Relaxed structures: Ni(111) on ZnF2(110) (rutile structure)

The metal film is strained to fit the substrate, and the learned potential PET-MAD placed it. DFT then relaxed the substrate's upper half and the film's two nearest planes, with the rest of the film rigid.

The substrate's slab alone (48 F and 24 Zn atoms), relaxed in r2SCAN+rVV10:
72
Lattice="-6.6226 6.2368 0 -6.6226 -6.2368 0 0 0 27.9651" pbc="T T F"
F -9.934 -0.003 5.5
F -3.312 -0.003 5.5
F -9.934 3.115 5.5
F -3.312 3.115 5.5
F -7.851 -4.679 6.632
F -5.395 -4.679 6.633
Zn -9.934 -1.562 6.641
F -7.851 -1.561 6.632
F -5.395 -1.56 6.633
Zn -3.312 -1.562 6.641
Zn -9.934 1.556 6.641
F -7.851 1.558 6.632
F -5.395 1.558 6.633
Zn -3.312 1.556 6.641
F -7.851 4.676 6.632
F -5.395 4.676 6.633
Zn -6.623 -3.12 6.827
Zn -6.623 -0.001 6.827
Zn -0.001 -0.001 6.827
Zn -6.623 3.117 6.827
F -9.934 -0.001 8.071
F -3.311 -0.001 8.071
F -9.934 3.117 8.071
F -3.311 3.117 8.071
F -6.623 -3.119 8.789
F -6.623 0 8.789
F -0.001 0 8.789
F -6.623 3.118 8.789
Zn -6.623 -4.678 10.085
Zn -3.311 -3.118 10.085
F -11.24 -1.559 10.085
F -8.628 -1.559 10.085
Zn -6.623 -1.559 10.085
F -4.617 -1.559 10.085
F -2.005 -1.559 10.085
Zn -9.934 0 10.085
Zn -3.311 0 10.085
F -11.24 1.559 10.085
F -8.628 1.559 10.085
Zn -6.623 1.559 10.085
F -4.617 1.559 10.085
F -2.005 1.559 10.085
Zn -3.311 3.118 10.085
Zn -6.623 4.678 10.085
F -6.623 -3.119 11.38
F -6.623 0 11.38
F 0 0 11.38
F -6.623 3.118 11.38
F -3.313 -3.12 12.098
F -9.936 -0.001 12.098
F -3.313 -0.001 12.098
F -3.313 3.117 12.098
Zn -6.625 -3.119 13.34
Zn -6.625 -0.001 13.34
Zn -0.002 -0.001 13.34
Zn -6.625 3.118 13.34
F -7.853 -4.678 13.536
F -5.397 -4.678 13.535
Zn -9.936 -1.561 13.528
F -7.853 -1.56 13.536
F -5.397 -1.56 13.535
Zn -3.314 -1.561 13.528
Zn -9.936 1.557 13.528
F -7.853 1.559 13.536
F -5.397 1.558 13.535
Zn -3.314 1.557 13.528
F -7.853 4.677 13.536
F -5.397 4.677 13.535
F -3.314 -3.121 14.668
F -9.937 -0.002 14.668
F -3.314 -0.002 14.668
F -3.314 3.116 14.668

The strained film alone (60 Ni atoms), relaxed in r2SCAN+rVV10:
60
Lattice="-6.6226 6.2368 0 -6.6226 -6.2368 0 0 0 27.9651" pbc="T T F"
Ni -7.7 -4.835 17.061
Ni -5.493 -3.588 17.061
Ni -7.7 -2.34 17.061
Ni -3.285 -2.34 17.061
Ni -9.908 -1.093 17.061
Ni -5.493 -1.093 17.061
Ni -12.116 0.154 17.061
Ni -7.7 0.154 17.061
Ni -3.285 0.154 17.061
Ni -9.908 1.402 17.061
Ni -5.493 1.402 17.061
Ni -7.7 2.649 17.061
Ni -3.285 2.649 17.061
Ni -5.493 3.896 17.061
Ni -7.7 5.144 17.061
Ni -6.248 -4.836 19.009
Ni -8.455 -3.588 19.009
Ni -4.04 -3.588 19.009
Ni -10.663 -2.341 19.009
Ni -6.248 -2.341 19.009
Ni -8.455 -1.093 19.009
Ni -4.04 -1.093 19.009
Ni -10.663 0.154 19.009
Ni -6.248 0.154 19.009
Ni -1.833 0.154 19.009
Ni -8.455 1.401 19.009
Ni -4.04 1.401 19.009
Ni -6.248 2.649 19.009
Ni -8.455 3.896 19.009
Ni -6.248 5.143 19.009
Ni -7.003 -3.59 20.965
Ni -9.211 -2.342 20.965
Ni -4.796 -2.342 20.965
Ni -11.418 -1.095 20.965
Ni -7.003 -1.095 20.965
Ni -2.588 -1.095 20.965
Ni -9.211 0.152 20.965
Ni -4.796 0.152 20.965
Ni -0.381 0.153 20.965
Ni -11.418 1.4 20.965
Ni -7.003 1.4 20.965
Ni -2.588 1.4 20.965
Ni -9.211 2.647 20.965
Ni -4.796 2.647 20.965
Ni -7.003 3.894 20.965
Ni -7.739 -4.837 22.967
Ni -5.532 -3.59 22.967
Ni -7.739 -2.342 22.967
Ni -3.324 -2.342 22.967
Ni -9.947 -1.095 22.967
Ni -5.532 -1.095 22.967
Ni -12.154 0.152 22.967
Ni -7.739 0.152 22.967
Ni -3.324 0.152 22.967
Ni -9.947 1.4 22.967
Ni -5.532 1.4 22.967
Ni -7.739 2.647 22.967
Ni -3.324 2.647 22.967
Ni -5.532 3.894 22.967
Ni -7.739 5.142 22.967
